Relaxed structures from a DFT study of these cases:
- an O vacancy with 2 N in place of 2 O beside it near the interface of amorphous HfO2 on amorphous In2O3
- an O vacancy near the interface of amorphous HfO2 on amorphous In2O3

They can include metastable forms and reference structures, such as a clean host or a free molecule. Learned potentials proposed many of the starting structures, and made any amorphous part.

A periodic cell (Hf40In52N2O155, charge +2, net moment 2 μB), relaxed in r2SCAN:
249
Lattice="11 0 0 0 11 0 0 0 26.2338" pbc="T T T"
O 10.871 9.493 0.014
Hf 7.702 8.143 0.241
Hf 5.578 5.478 0.349
O 9.511 7.147 0.278
O 5.814 9.462 0.26
O 10.986 4.579 0.438
O 3.886 6.448 0.524
In 9.82 0.235 0.63
O 1.063 0.836 0.557
In 1.797 5.708 0.631
O 7.723 0.873 0.737
O 2.723 3.688 0.98
O 2.787 9.697 1.098
In 5.726 0.338 1.398
In 0.772 2.902 1.41
In 4.285 8.29 1.421
O 3.784 1.281 1.587
O 6.509 7.164 1.648
O 8.666 9.345 1.674
O 9.912 1.98 1.884
In 10.732 8.339 1.914
In 7.938 2.86 2.057
O 5.584 4.596 2.116
O 1.539 7.287 2.102
In 2.136 0.154 2.456
O 6.11 2.011 2.643
In 4.195 3.058 2.709
O 1.049 4.78 2.899
O 8.262 4.705 3.07
O 0.209 10.196 3.079
O 5.638 10.157 3.229
O 1.391 1.96 3.283
In 7.499 9.169 3.35
O 4.269 7.49 3.394
In 6.501 5.932 3.461
In 10.172 5.331 3.612
O 10.045 7.451 3.744
In 2.376 6.438 3.81
In 10.31 1.405 3.909
O 8.274 1.968 4.083
O 3.519 4.497 4.188
O 7.175 7.563 4.517
O 2.701 10.544 4.495
In 6.364 0.933 4.562
O 4.364 1.977 4.65
O 10.451 3.41 4.74
In 1.592 3.599 4.67
In 4.259 9.03 4.853
O 7.925 10.416 4.942
In 0.823 9.574 5.041
O 2.267 8.034 5.31
O 6.432 4.992 5.41
In 8.322 3.579 5.475
O 1.304 5.574 5.588
O 10.757 0.462 5.698
O 9.262 5.479 5.689
In 8.982 7.51 5.651
In 4.823 3.689 5.815
In 3.233 0.847 6.128
O 6.721 2.381 6.205
O 5.132 10.661 6.155
O 1.871 2.551 6.459
O 10.401 8.874 6.479
O 4.653 7.879 6.636
In 9.04 10.544 6.652
In 10.793 4.928 7.03
In 2.658 6.713 7.016
In 6.053 6.303 7.127
O 7.61 7.864 7.198
O 4.211 5.16 7.258
O 9.689 3.073 7.419
In 0.371 1.562 7.54
O 4.252 2.292 7.465
O 1.922 10.855 7.606
In 6.05 1.328 7.845
In 5.791 9.292 7.843
O 7.458 10.74 8.056
O 1.605 5.016 8.161
O 10.139 6.476 8.307
O 10.18 0.066 8.404
In 2.993 3.576 8.504
O 7.319 5.117 8.575
O 1.767 7.687 8.636
In 0.406 9.232 8.578
O 4.771 10.9 8.995
In 8.309 7.122 9.08
O 5.962 7.604 9.105
In 8.741 3.45 9.31
O 1.576 2.114 9.387
In 2.72 0.272 9.576
O 6.696 2.334 9.583
In 0.727 6.066 9.734
O 9.6 8.822 9.716
O 10.477 4.347 9.953
In 8.696 10.78 9.976
In 6.073 4.438 10.142
O 4.089 4.048 10.189
O 1.375 9.962 10.486
O 9.405 1.767 10.641
In 5.686 0.755 10.815
O 6.822 9.995 10.818
In 0.429 2.904 11.068
In 5.774 7.948 11.132
O 7.934 7.224 11.188
O 7.872 4.239 11.257
O 3.703 0.872 11.366
O 3.665 7.379 11.427
O 1.659 4.761 11.495
O 0.478 7.176 11.498
O 5.737 5.792 11.768
In 9.683 8.247 11.812
In 3.655 5.269 11.91
In 2.062 8.579 11.872
O 9.125 10.273 12.102
In 8.34 2.583 12.375
O 6.751 1.222 12.521
O 1.057 1.649 12.762
O 10.259 3.68 12.844
In 7.669 5.774 12.785
In 0.221 5.515 12.951
In 3.191 1.892 13.063
O 5.922 8.755 13.092
In 10.619 0.071 13.24
O 4.407 3.519 13.174
In 7.28 10.31 13.232
O 9.465 6.82 13.428
O 0.284 9.101 13.446
O 3.171 8.966 13.64
O 9.319 1.621 14.007
O 7.262 3.762 14.133
O 3.891 5.909 14.112
O 1.514 4.08 14.28
Hf 4.69 7.813 14.412
O 6.463 6.294 14.501
Hf 0.175 2.69 14.619
N 3.652 0.603 14.747
O 0.713 6.501 14.735
Hf 5.313 4.401 14.761
O 8.635 9.29 14.781
In 2.104 10.134 14.952
O 0.521 0.523 15.14
Hf 10.367 8.033 15.138
O 6.986 0.539 15.158
Hf 8.039 2.396 15.547
Hf 2.342 5.577 15.531
O 9.736 3.751 15.648
O 3.56 3.896 15.94
O 5.842 8.469 15.892
O 1.151 8.666 15.979
Hf 5.119 0.941 16.247
O 5.939 2.776 16.195
O 9.12 6.631 16.211
N 3.265 7.539 16.195
Hf 7.041 7.002 16.45
Hf 8.127 10.287 16.515
O 9.175 1.034 16.606
O 0.919 2.446 16.589
O 5.635 5.465 16.679
O 10.081 9.625 16.965
Hf 9.377 4.87 17.276
Hf 0.125 0.733 17.401
O 8.014 3.388 17.43
O 1.661 5.106 17.353
O 6.181 10.749 17.411
O 3.672 1.194 17.554
Hf 2.536 3.203 17.644
O 7.796 8.508 17.683
Hf 2.125 8.32 17.751
O 1.609 10.362 17.886
Hf 6.224 4.136 18.007
O 7.593 5.76 18.227
O 0.341 7.399 18.182
O 4.405 3.455 18.549
O 10.541 4.448 18.792
Hf 9.771 8.693 18.81
O 8.377 10.497 18.804
O 1.53 1.714 18.927
O 10.129 1.512 19.063
Hf 6.497 9.745 19.124
O 2.874 6.67 19.237
O 3.307 9.169 19.248
Hf 2.949 0.216 19.391
Hf 1.045 5.82 19.439
O 5.818 7.894 19.376
O 2.132 3.985 19.628
O 8.984 7.266 19.929
O 5.01 10.919 19.858
Hf 0.232 2.918 20.14
O 6.109 4.521 20.072
O 10.434 9.898 20.244
Hf 7.109 6.448 20.261
Hf 8.921 0.63 20.448
Hf 4.1 3.635 20.541
Hf 3.971 7.683 20.508
O 7.206 1.829 20.613
O 0.484 7.415 20.722
O 3.603 1.725 20.84
O 7.159 10.233 21.061
O 0.238 4.899 21.198
O 1.896 10.755 21.181
O 9.579 2.496 21.34
O 8.425 5.149 21.267
O 5.424 6.692 21.493
Hf 5.652 0.797 21.594
Hf 7.455 3.515 21.848
Hf 0.805 9.122 21.758
O 3.21 4.788 21.911
Hf 9.859 6.547 21.89
O 1.082 2.477 21.98
O 7.771 7.583 22.034
O 2.752 8.076 22.028
O 5.375 2.864 22.146
O 9.309 0.129 22.382
O 9.98 8.536 22.664
O 4.244 10.908 22.71
Hf 2.47 1.067 22.807
Hf 8.03 9.567 22.904
Hf 1.31 4.441 23.026
O 6.436 4.822 23.161
O 0.631 6.447 23.224
Hf 10.224 1.787 23.298
Hf 6.444 6.832 23.416
O 6.77 0.346 23.501
O 8.205 2.796 23.522
Hf 4.418 4.429 23.611
O 6.137 8.862 23.631
O 0.803 0.588 23.799
O 2.987 2.844 23.77
O 1.135 9.03 23.833
O 9.204 6.274 23.917
O 10.76 3.655 24.017
O 4.53 6.467 23.957
Hf 2.591 7.314 24.02
O 2.507 5.225 24.48
Hf 5.007 10.308 24.547
Hf 10.458 7.872 24.717
O 3.132 0.46 24.846
O 8.557 9.013 24.814
O 3.5 8.931 24.905
O 9.352 1.126 25.021
Hf 7.427 1.791 25.122
In 9.409 4.755 25.359
O 6.872 6.564 25.421
O 4.994 3.893 25.483
O 5.484 1.13 25.583
O 1.264 7.344 25.623
Hf 1.772 10.12 25.559
In 3.556 2.259 25.87
O 7.836 3.606 26.201

A periodic cell (Hf40In52N2O155, charge +4, net moment 2 μB), relaxed in r2SCAN:
249
Lattice="11 0 0 0 11 0 0 0 26.2338" pbc="T T T"
O 10.855 9.463 0.015
Hf 7.696 8.128 0.228
O 5.822 9.463 0.24
O 9.504 7.14 0.295
Hf 5.553 5.471 0.36
O 10.976 4.538 0.46
In 1.826 5.624 0.545
In 9.777 0.191 0.617
O 1.059 0.773 0.55
O 3.865 6.441 0.571
O 7.711 0.86 0.72
O 2.701 3.636 0.973
O 2.708 9.569 1.171
In 0.75 2.792 1.278
In 5.742 0.331 1.389
In 4.359 8.297 1.435
O 3.785 1.234 1.575
O 6.464 7.194 1.657
O 8.63 9.349 1.674
O 9.892 1.941 1.859
In 10.649 8.368 1.92
In 7.936 2.88 2.052
O 5.572 4.589 2.126
O 1.471 7.216 2.114
In 2.132 0.144 2.463
O 6.115 2.002 2.635
In 4.186 3.031 2.703
O 1.09 5.075 2.865
O 8.265 4.771 2.961
O 0.201 10.202 3.07
O 1.397 2.033 3.214
O 5.61 10.142 3.213
O 4.255 7.519 3.42
In 7.474 9.171 3.366
In 6.513 5.929 3.461
In 10.135 5.385 3.589
O 10.035 7.5 3.762
In 10.309 1.445 3.888
In 2.455 6.463 3.896
O 8.278 2.044 4.097
O 3.51 4.488 4.176
O 7.178 7.559 4.531
O 2.666 10.575 4.504
In 6.358 0.961 4.563
O 4.359 1.983 4.646
O 10.487 3.481 4.619
In 1.597 3.63 4.658
In 4.241 9.072 4.871
O 7.907 10.46 4.924
In 0.787 9.595 5.047
O 2.246 8.069 5.335
O 6.439 4.989 5.408
In 8.323 3.592 5.534
O 1.336 5.58 5.614
O 10.729 0.499 5.68
O 9.271 5.49 5.678
In 8.967 7.521 5.69
In 4.821 3.693 5.818
In 3.211 0.865 6.14
O 6.709 2.382 6.22
O 5.107 10.676 6.164
O 1.84 2.564 6.44
O 10.367 8.908 6.487
O 4.632 7.89 6.638
In 9.01 10.583 6.648
In 10.805 4.966 7.039
In 6.032 6.313 7.127
In 2.662 6.748 7.06
O 4.203 5.17 7.248
O 7.57 7.864 7.23
O 9.674 3.115 7.386
In 0.356 1.575 7.539
O 4.224 2.308 7.466
O 1.893 10.871 7.622
In 6.019 1.332 7.854
In 5.75 9.302 7.871
O 7.43 10.745 8.062
O 1.6 5.052 8.184
O 10.142 6.524 8.291
O 10.153 0.091 8.399
In 2.973 3.594 8.511
O 7.307 5.141 8.58
In 0.386 9.252 8.597
O 1.776 7.723 8.684
O 4.738 10.912 9.009
In 8.305 7.128 9.086
O 5.857 7.62 9.138
In 8.709 3.466 9.307
O 1.542 2.141 9.38
In 2.685 0.294 9.596
O 6.662 2.36 9.58
In 0.707 6.095 9.75
O 9.578 8.843 9.721
O 10.441 4.379 9.95
In 8.674 10.8 9.977
In 6.039 4.463 10.136
O 4.047 4.134 10.184
O 1.34 9.992 10.529
O 9.373 1.794 10.629
In 5.659 0.774 10.819
O 6.799 10.007 10.833
In 0.392 2.918 11.061
O 7.915 7.236 11.178
In 5.787 7.981 11.16
O 3.678 0.966 11.343
O 7.828 4.242 11.268
O 1.632 4.789 11.497
O 0.453 7.203 11.509
O 5.693 5.844 11.738
In 9.646 8.271 11.818
In 3.629 5.284 11.954
O 3.644 7.466 11.968
In 1.949 8.679 12.015
O 9.105 10.308 12.105
In 8.305 2.577 12.386
O 6.712 1.225 12.529
O 1.034 1.657 12.761
O 10.23 3.684 12.844
In 7.639 5.772 12.764
In 0.173 5.527 12.929
In 3.17 1.953 13.055
O 5.881 8.77 13.117
In 10.64 0.059 13.228
O 4.382 3.596 13.166
In 7.252 10.321 13.228
O 9.419 6.816 13.419
O 0.166 9.049 13.461
O 3.069 9.354 13.72
O 9.317 1.617 14.01
O 7.237 3.678 14.138
O 1.506 4.055 14.241
O 3.894 5.932 14.271
Hf 4.422 7.935 14.252
O 6.538 6.191 14.509
Hf 0.136 2.688 14.606
N 3.693 0.786 14.783
Hf 5.319 4.399 14.794
O 0.605 6.42 14.782
O 8.499 9.215 14.769
O 0.459 0.532 15.149
Hf 10.281 7.964 15.112
O 7 0.558 15.177
In 2.169 10.392 15.277
Hf 2.273 5.486 15.511
Hf 8.049 2.407 15.564
O 9.735 3.76 15.663
O 3.54 3.818 15.941
O 5.514 8.324 15.875
O 1.427 8.498 15.864
N 2.725 7.683 15.966
O 5.963 2.799 16.246
O 9.067 6.634 16.223
Hf 5.154 0.979 16.278
Hf 6.9 7.007 16.38
Hf 8.143 10.277 16.479
O 9.205 1.007 16.617
O 0.922 2.442 16.593
O 5.566 5.452 16.703
O 10.126 9.461 16.812
Hf 9.348 4.898 17.288
Hf 0.12 0.783 17.418
O 1.702 5.084 17.381
O 6.191 10.707 17.384
O 8.026 3.391 17.456
O 3.71 1.198 17.614
O 7.717 8.512 17.61
Hf 2.561 3.181 17.661
O 1.695 10.368 17.664
Hf 2.116 8.304 17.848
Hf 6.23 4.142 18.027
O 7.551 5.776 18.223
O 0.36 7.393 18.186
O 4.406 3.479 18.573
Hf 9.742 8.657 18.742
O 10.544 4.466 18.794
O 8.436 10.449 18.759
O 1.517 1.671 18.935
O 10.11 1.535 19.059
Hf 6.522 9.721 19.097
O 2.89 6.688 19.216
O 3.242 9.185 19.32
Hf 2.985 0.232 19.411
O 5.802 7.898 19.395
Hf 1.062 5.783 19.455
O 2.135 3.958 19.654
O 8.988 7.264 19.905
O 5.03 10.884 19.854
O 6.122 4.503 20.1
O 10.514 9.844 20.137
Hf 0.225 2.911 20.156
Hf 7.113 6.436 20.26
Hf 8.92 0.615 20.43
Hf 3.985 7.67 20.537
O 7.217 1.808 20.599
Hf 4.114 3.624 20.562
O 0.516 7.359 20.745
O 3.623 1.704 20.829
O 7.202 10.217 21.027
O 0.241 4.865 21.216
O 1.894 10.753 21.197
O 9.577 2.478 21.344
O 8.435 5.138 21.256
O 5.428 6.67 21.506
Hf 5.67 0.772 21.593
Hf 0.813 9.1 21.739
Hf 7.468 3.499 21.838
O 3.217 4.776 21.935
Hf 9.871 6.523 21.892
O 1.085 2.452 21.988
O 7.782 7.561 22.03
O 2.76 8.057 22.048
O 5.388 2.835 22.152
O 9.354 0.084 22.337
O 9.994 8.512 22.648
O 4.249 10.894 22.706
Hf 2.464 1.034 22.822
Hf 8.042 9.543 22.886
Hf 1.316 4.409 23.041
O 6.446 4.796 23.167
Hf 10.228 1.755 23.294
O 0.627 6.409 23.255
Hf 6.461 6.805 23.424
O 6.786 0.317 23.471
O 8.219 2.779 23.515
Hf 4.436 4.402 23.623
O 6.142 8.836 23.615
O 0.803 0.565 23.816
O 2.997 2.818 23.778
O 1.137 8.999 23.838
O 9.197 6.252 23.922
O 10.777 3.614 24.042
O 4.541 6.435 23.981
Hf 2.601 7.293 24.029
O 2.505 5.199 24.515
Hf 5.01 10.281 24.533
Hf 10.461 7.843 24.717
O 8.559 8.982 24.801
O 3.128 0.408 24.865
O 3.51 8.897 24.928
O 9.343 1.08 25.002
Hf 7.427 1.774 25.106
In 9.404 4.72 25.352
O 6.869 6.542 25.439
O 4.987 3.879 25.504
O 5.485 1.112 25.553
O 1.272 7.331 25.646
Hf 1.773 10.06 25.574
In 3.577 2.22 25.858
O 7.84 3.575 26.188

A periodic cell (Hf40In52N2O155), relaxed in r2SCAN:
249
Lattice="11 0 0 0 11 0 0 0 26.2338" pbc="T T T"
O 10.883 9.513 0.028
Hf 7.716 8.184 0.217
O 5.845 9.498 0.249
Hf 5.58 5.498 0.341
O 9.517 7.17 0.268
O 0.012 4.603 0.417
In 9.834 0.266 0.614
O 1.073 0.837 0.585
In 1.818 5.74 0.589
O 3.909 6.491 0.565
O 7.727 0.912 0.734
O 2.732 3.712 0.996
O 2.823 9.671 1.134
In 5.734 0.367 1.388
In 0.775 2.936 1.433
In 4.38 8.323 1.489
O 3.78 1.29 1.589
O 6.526 7.233 1.679
O 8.678 9.375 1.657
O 9.917 2.008 1.876
In 10.717 8.345 1.923
In 7.938 2.882 2.05
O 5.589 4.629 2.114
O 1.501 7.259 2.116
In 2.143 0.151 2.466
O 6.1 2.039 2.636
In 4.183 3.09 2.692
O 1.018 4.751 2.9
O 8.244 4.714 3.102
O 0.226 10.173 3.094
O 5.641 10.124 3.163
O 1.379 1.95 3.295
In 7.51 9.139 3.325
O 4.294 7.484 3.447
In 6.476 5.962 3.479
In 10.168 5.34 3.64
O 9.963 7.45 3.728
In 2.379 6.44 3.811
In 10.3 1.401 3.899
O 8.267 1.962 4.055
O 3.494 4.537 4.172
In 6.345 0.925 4.522
O 2.719 10.515 4.483
O 4.303 2.02 4.6
O 7.135 7.589 4.562
O 10.432 3.405 4.748
In 1.58 3.598 4.671
In 4.304 9.03 4.922
O 7.956 10.421 4.876
In 0.851 9.574 5.069
O 2.288 8.017 5.329
O 6.401 5.015 5.409
In 8.296 3.576 5.451
O 1.243 5.575 5.568
O 10.758 0.444 5.676
O 9.238 5.47 5.709
In 8.947 7.497 5.676
In 4.799 3.699 5.789
In 3.222 0.849 6.095
O 6.679 2.405 6.137
O 5.158 10.755 6.053
O 1.839 2.532 6.446
O 10.393 8.841 6.465
In 9.046 10.533 6.603
O 4.687 7.951 6.721
In 10.758 4.849 7.038
In 2.622 6.68 7.016
In 6.013 6.284 7.145
O 4.169 5.164 7.222
O 7.609 7.826 7.273
O 4.235 2.306 7.419
O 9.644 2.987 7.378
In 0.362 1.514 7.536
O 1.898 10.817 7.536
In 6.006 1.264 7.717
O 7.465 10.746 7.959
O 1.586 4.957 8.124
In 5.886 9.194 8.078
O 10.126 6.389 8.337
O 10.176 0.002 8.388
In 2.962 3.519 8.507
O 7.327 4.989 8.531
O 1.729 7.614 8.629
In 0.373 9.154 8.575
O 4.68 10.844 8.828
In 8.29 6.974 9.109
O 5.898 7.329 9.134
In 8.706 3.31 9.294
O 1.57 2.04 9.362
In 2.681 0.202 9.548
O 6.627 2.223 9.513
In 0.721 5.95 9.743
O 9.567 8.757 9.707
O 10.497 4.156 9.866
In 8.663 10.684 9.93
In 6.041 4.386 10.094
O 4.063 4.016 10.167
O 6.702 9.738 10.327
O 1.36 9.877 10.427
In 5.72 0.541 10.62
O 9.244 1.634 10.641
In 0.452 2.814 11.11
O 7.825 4.119 11.21
O 7.9 7.121 11.185
In 5.71 7.808 11.166
O 3.774 0.785 11.275
O 1.639 4.702 11.438
O 0.411 7.091 11.453
O 3.592 7.306 11.455
O 5.718 5.703 11.758
In 9.603 8.21 11.785
In 3.629 5.18 11.941
In 1.973 8.523 11.896
O 8.817 10.222 12.144
In 8.214 2.473 12.368
O 6.446 1.086 12.53
O 0.841 1.534 12.723
O 10.197 3.668 12.807
In 7.659 5.654 12.784
In 0.233 5.46 12.938
O 5.807 8.803 13.033
In 4.2 1.542 13.117
In 10.451 0.025 13.234
O 4.502 3.547 13.19
O 0.068 9.034 13.21
O 9.432 6.734 13.39
In 7.163 10.258 13.534
O 3.01 9.009 13.649
O 9.197 1.606 13.991
O 7.257 3.741 14.073
O 3.912 5.938 14.092
O 1.49 4.14 14.259
Hf 0.219 2.68 14.512
O 6.517 6.291 14.498
Hf 4.518 7.89 14.495
O 0.773 6.543 14.662
Hf 5.336 4.476 14.796
N 3.91 0.544 14.876
O 8.696 9.345 14.928
Hf 10.347 7.952 14.957
In 2.173 10.412 14.974
O 0.427 0.566 15.099
O 7.022 0.584 15.266
Hf 8.066 2.46 15.568
O 9.764 3.767 15.625
Hf 2.383 5.653 15.555
O 0.902 8.902 15.748
O 5.922 8.552 15.8
O 3.591 3.965 15.955
O 5.982 2.864 16.212
O 9.14 6.646 16.18
N 3.24 7.512 16.17
Hf 5.145 1.005 16.355
Hf 7.066 7.081 16.422
O 0.997 2.489 16.525
O 9.201 1.144 16.634
O 5.701 5.543 16.687
Hf 8.21 10.371 16.664
Hf 9.42 4.902 17.256
O 10.187 9.905 17.293
Hf 0.151 0.8 17.381
O 1.705 5.151 17.396
Hf 2.005 8.47 17.399
O 8.054 3.448 17.452
O 1.889 10.559 17.467
O 6.218 10.743 17.505
Hf 2.575 3.214 17.619
O 7.901 8.539 17.708
O 3.819 1.341 17.788
Hf 6.266 4.224 18.017
O 0.405 7.424 18.122
O 7.641 5.811 18.26
O 4.406 3.689 18.533
O 10.574 4.487 18.79
O 1.483 1.643 18.927
Hf 9.895 8.71 18.919
O 8.36 10.534 18.899
O 10.094 1.578 19.072
O 2.946 9.076 19.201
Hf 6.532 9.7 19.16
Hf 2.939 0.186 19.325
O 5.803 7.85 19.284
Hf 1.149 5.85 19.407
O 2.103 3.901 19.626
O 3.071 6.344 19.589
O 8.947 7.341 19.989
O 4.899 10.622 19.974
Hf 0.223 2.951 20.118
O 6.145 4.548 20.121
Hf 7.103 6.479 20.279
O 10.503 9.995 20.295
Hf 8.916 0.69 20.466
Hf 4.087 3.699 20.51
Hf 3.974 7.774 20.459
O 7.168 1.846 20.61
O 0.439 7.499 20.628
O 3.719 1.73 20.724
O 7.138 10.258 21.106
O 0.273 4.963 21.185
O 1.936 10.809 21.212
O 8.435 5.189 21.291
O 9.56 2.562 21.354
O 5.436 6.813 21.514
Hf 5.605 0.8 21.559
Hf 0.86 9.155 21.75
Hf 7.436 3.549 21.836
Hf 9.872 6.592 21.869
O 1.084 2.513 21.983
O 3.192 4.747 21.968
O 2.764 8.115 22.03
O 7.785 7.622 22.08
O 5.357 2.893 22.168
O 9.291 0.186 22.403
O 10.007 8.585 22.658
Hf 2.438 1.094 22.833
O 4.237 10.98 22.754
Hf 8.036 9.608 22.912
Hf 1.31 4.487 23.015
O 6.433 4.863 23.157
O 0.67 6.518 23.187
Hf 10.214 1.846 23.297
Hf 6.422 6.874 23.413
O 6.766 0.382 23.529
O 8.185 2.841 23.527
Hf 4.424 4.423 23.609
O 6.156 8.897 23.676
O 0.782 0.644 23.812
O 2.985 2.85 23.818
O 1.159 9.085 23.832
O 9.255 6.321 23.923
O 10.748 3.711 24.006
O 4.522 6.469 23.971
Hf 2.608 7.345 23.998
O 2.484 5.256 24.507
Hf 5.013 10.349 24.558
Hf 10.476 7.921 24.699
O 8.594 9.07 24.825
O 3.112 0.456 24.886
O 3.528 8.943 24.901
O 9.352 1.185 25.029
Hf 7.42 1.825 25.111
In 9.413 4.805 25.367
O 6.878 6.595 25.431
O 4.989 3.916 25.499
O 5.473 1.173 25.595
O 1.289 7.412 25.619
Hf 1.805 10.085 25.606
In 3.537 2.269 25.88
O 7.833 3.656 26.208

A periodic cell (Hf40In52N2O155), relaxed in r2SCAN:
249
Lattice="11 0 0 0 11 0 0 0 26.2338" pbc="T T T"
O 10.877 9.488 0.024
Hf 7.716 8.142 0.225
O 9.521 7.141 0.271
O 5.833 9.458 0.272
O 0.01 4.57 0.425
Hf 5.62 5.444 0.35
O 3.929 6.421 0.536
In 9.831 0.237 0.623
O 1.068 0.815 0.585
In 1.83 5.694 0.56
O 7.727 0.881 0.741
O 2.734 3.673 0.997
O 2.804 9.652 1.128
In 5.735 0.328 1.408
In 0.777 2.906 1.439
In 4.332 8.266 1.429
O 3.784 1.257 1.602
O 6.536 7.159 1.658
O 8.674 9.34 1.667
O 9.915 1.977 1.892
In 10.732 8.309 1.91
In 7.936 2.852 2.062
O 5.601 4.576 2.127
O 1.524 7.222 2.083
In 2.138 0.128 2.467
O 6.11 1.995 2.655
In 4.197 3.043 2.713
O 1.036 4.725 2.909
O 8.273 4.701 3.056
O 0.222 10.151 3.084
O 5.648 10.127 3.222
O 1.386 1.927 3.3
In 7.512 9.136 3.34
O 4.28 7.461 3.399
In 6.513 5.915 3.471
In 10.178 5.308 3.635
O 10.018 7.427 3.736
In 2.379 6.402 3.79
In 10.301 1.385 3.914
O 8.267 1.957 4.087
O 3.514 4.481 4.186
O 7.164 7.552 4.532
O 2.711 10.514 4.499
In 6.362 0.901 4.571
O 4.355 1.961 4.646
In 1.587 3.572 4.683
O 10.444 3.381 4.753
In 4.275 9.003 4.865
O 7.953 10.4 4.914
In 0.834 9.552 5.053
O 2.274 8 5.288
O 6.437 4.972 5.414
In 8.321 3.546 5.504
O 1.271 5.555 5.567
O 10.755 0.431 5.692
O 9.257 5.454 5.697
In 8.975 7.483 5.663
In 4.827 3.667 5.812
In 3.24 0.817 6.135
O 5.143 10.645 6.137
O 6.708 2.355 6.205
O 1.864 2.512 6.456
O 10.401 8.841 6.473
In 9.04 10.512 6.648
O 4.654 7.876 6.655
In 10.778 4.886 7.048
In 2.65 6.682 6.994
In 6.039 6.283 7.147
O 4.201 5.143 7.228
O 7.61 7.84 7.215
O 9.658 3.025 7.393
In 0.368 1.522 7.541
O 4.25 2.28 7.454
O 1.914 10.817 7.586
In 6.038 1.301 7.851
In 5.798 9.26 7.913
O 7.453 10.726 8.018
O 1.613 4.982 8.122
O 10.13 6.435 8.321
O 10.172 0.032 8.401
In 2.987 3.54 8.512
O 7.323 5.066 8.553
O 1.752 7.645 8.6
In 0.403 9.197 8.588
O 4.735 10.877 8.955
In 8.296 7.073 9.091
O 5.938 7.518 9.114
In 8.743 3.388 9.31
O 1.577 2.07 9.36
In 2.708 0.234 9.582
O 6.686 2.285 9.592
In 0.749 6.007 9.723
O 9.584 8.801 9.697
O 10.528 4.241 9.865
In 8.663 10.744 9.986
In 6.081 4.404 10.137
O 4.095 4.069 10.155
O 1.382 9.903 10.462
O 9.393 1.712 10.627
O 6.761 9.91 10.628
In 5.673 0.673 10.828
In 0.458 2.843 11.075
O 7.893 4.196 11.226
O 7.927 7.193 11.184
In 5.758 7.92 11.163
O 3.698 0.919 11.325
O 1.682 4.715 11.436
O 3.639 7.362 11.432
O 0.466 7.109 11.454
O 5.748 5.762 11.749
In 9.673 8.231 11.773
In 3.665 5.246 11.921
In 2.02 8.548 11.928
O 9.01 10.256 12.137
In 8.33 2.533 12.362
O 6.752 1.148 12.515
O 1.073 1.598 12.749
O 10.276 3.649 12.797
In 7.668 5.723 12.783
In 0.282 5.457 12.925
In 3.284 1.815 13.144
O 5.873 8.789 13.098
O 4.429 3.532 13.161
O 0.157 9.021 13.243
In 10.581 0.029 13.266
O 9.476 6.738 13.372
In 7.246 10.297 13.406
O 3.069 8.98 13.689
O 9.311 1.626 13.999
O 7.283 3.768 14.076
O 3.922 5.931 14.091
O 1.547 4.084 14.255
O 6.505 6.303 14.496
Hf 4.584 7.86 14.506
Hf 0.214 2.691 14.591
O 0.783 6.496 14.675
N 3.789 0.671 14.808
Hf 5.332 4.428 14.753
O 8.726 9.338 14.898
Hf 10.361 7.935 14.962
O 0.498 0.565 15.106
In 2.229 10.328 15.075
O 7.039 0.571 15.233
Hf 8.064 2.439 15.539
O 9.77 3.784 15.622
Hf 2.411 5.645 15.568
O 0.914 8.848 15.794
O 5.923 8.525 15.863
O 3.601 3.938 15.951
Hf 5.119 0.991 16.249
O 5.98 2.835 16.18
O 9.148 6.632 16.179
N 3.261 7.489 16.194
Hf 7.071 7.048 16.43
O 9.21 1.129 16.614
O 0.968 2.491 16.565
Hf 8.196 10.359 16.624
O 5.707 5.501 16.663
Hf 9.416 4.889 17.266
O 10.177 9.892 17.275
Hf 0.145 0.768 17.395
O 8.053 3.423 17.424
O 1.719 5.133 17.401
Hf 2.026 8.409 17.448
O 1.883 10.51 17.491
O 6.19 10.73 17.454
Hf 2.588 3.188 17.622
O 3.826 1.314 17.746
O 7.914 8.525 17.705
Hf 6.262 4.188 17.997
O 0.389 7.392 18.14
O 7.638 5.785 18.25
O 4.41 3.656 18.536
O 10.573 4.456 18.792
O 1.495 1.619 18.927
Hf 9.864 8.687 18.886
O 8.339 10.544 18.871
O 10.102 1.545 19.074
Hf 6.518 9.705 19.12
O 2.99 9.066 19.209
Hf 2.961 0.175 19.311
O 5.818 7.844 19.292
Hf 1.144 5.819 19.417
O 2.11 3.879 19.629
O 3.061 6.349 19.561
O 8.967 7.295 19.982
O 4.915 10.636 19.964
Hf 0.23 2.92 20.12
O 6.154 4.521 20.108
Hf 7.11 6.455 20.269
O 10.48 9.953 20.28
Hf 8.913 0.658 20.464
Hf 4.097 3.675 20.514
Hf 3.984 7.745 20.465
O 7.172 1.825 20.616
O 3.716 1.712 20.731
O 0.463 7.457 20.652
O 7.146 10.234 21.094
O 0.271 4.924 21.19
O 1.932 10.784 21.202
O 8.437 5.162 21.293
O 9.564 2.528 21.354
O 5.442 6.768 21.503
Hf 5.615 0.778 21.563
Hf 0.856 9.131 21.74
Hf 7.439 3.526 21.839
Hf 9.879 6.562 21.868
O 1.085 2.482 21.984
O 3.193 4.724 21.965
O 2.772 8.097 22.03
O 7.785 7.596 22.073
O 5.36 2.871 22.169
O 9.295 0.153 22.405
O 10.008 8.554 22.657
Hf 2.442 1.065 22.825
O 4.24 10.951 22.752
Hf 8.035 9.577 22.906
Hf 1.313 4.452 23.018
O 6.435 4.835 23.162
O 0.676 6.481 23.19
Hf 10.215 1.813 23.299
Hf 6.418 6.848 23.405
O 6.765 0.356 23.53
O 8.188 2.811 23.531
Hf 4.426 4.397 23.612
O 6.15 8.872 23.67
O 0.787 0.614 23.817
O 2.986 2.823 23.814
O 1.159 9.057 23.825
O 9.263 6.288 23.924
O 4.515 6.447 23.945
O 10.752 3.677 24.012
Hf 2.606 7.319 23.991
O 2.487 5.226 24.512
Hf 5.011 10.322 24.558
Hf 10.474 7.89 24.696
O 8.585 9.03 24.822
O 3.116 0.432 24.884
O 3.525 8.913 24.913
O 9.352 1.158 25.036
Hf 7.419 1.795 25.116
In 9.414 4.771 25.368
O 6.881 6.564 25.416
O 5 3.876 25.494
O 5.477 1.131 25.608
O 1.287 7.383 25.613
Hf 1.794 10.07 25.592
In 3.544 2.24 25.883
O 7.82 3.635 26.213
